KYPo2 (P63/mmc)

KYPo2 was built from KLuPo2 (P63/mmc; itself a constructed crystal) by replacing Lu by Y.

We optimised the atoms and lattice with plane-wave r2SCAN in our DFT code, keeping the symmetry. We then ran the hybrid HSE06 (our DFT code) and LDA+SOC (VASP) on the result. For comparison we relaxed it with PBEsol (our DFT code).

Computing times, on virtual CPUs of a shared AMD EPYC server
Method | k-points | One run
r2SCAN (our DFT code) | 6×6×2 | 45 s on 1 CPU
PBEsol (our DFT code) | 6×6×2 | 30 s on 1 CPU
LDA+SOC (VASP) | 6×6×2 | not given
MS2 (VASP) | 6×6×2 | not given
HSE06 (our DFT code) | 4×4×1 | 58 s on 2 CPUs
r2SCANh (VASP) | 4×4×1 | not given
One run is the wall time to compute the 8-atom cell from scratch, at fixed geometry with those k-points, plus any analysis of its bands, orbitals and charges, which differs between methods.

Spin-orbit coupling splits the 6p bands of Po by 2 eV or more, so the gaps, masses and densities of states of a method without it are rough.

data_KYPo2
_symmetry_space_group_name_H-M 'P63/mmc'
_symmetry_Int_Tables_number 194
_cell_length_a 4.584
_cell_length_b 4.584
_cell_length_c 16.886
_cell_angle_alpha 90
_cell_angle_beta 90
_cell_angle_gamma 120
loop_
_atom_site_label
_atom_site_fract_x
_atom_site_fract_y
_atom_site_fract_z
K1 0.3333 0.6667 0.25
Y1 0 0 0
Po1 0.6667 0.3333 0.1055

K has 6 Po at 3.60 Å; Y has 6 Po at 3.19 Å.

Property | Method and value
Band gap (eV) | r2SCAN gives 1.47, HSE06 gives 1.76, PBEsol gives 0.94, LDA+SOC gives 0.24
Formation energy (eV/atom) | r2SCAN gives −1.402, PBEsol gives −1.126
Volume per atom (Å³) | r2SCAN gives 38.40, PBEsol gives 36.86
Mean static permittivity | r2SCAN gives 13.0, PBEsol gives 15.2
Bulk modulus (GPa) | PBEsol gives 27
Harmonic-mean electron mass (m_e) | r2SCAN gives 0.513, PBEsol gives 0.458
Harmonic-mean hole mass (m_e) | r2SCAN gives 0.34, PBEsol gives 0.29
Mean electronic permittivity | r2SCAN gives 6.76, PBEsol gives 8.19
Shear modulus (GPa) | PBEsol gives 15
Debye temperature from elasticity (K) | PBEsol gives 158

In r2SCAN the gap is indirect; the valence edge is mainly Po p; the conduction edge is mainly Y d.

At 0 K, r2SCAN finds no imaginary vibration at the zone centre.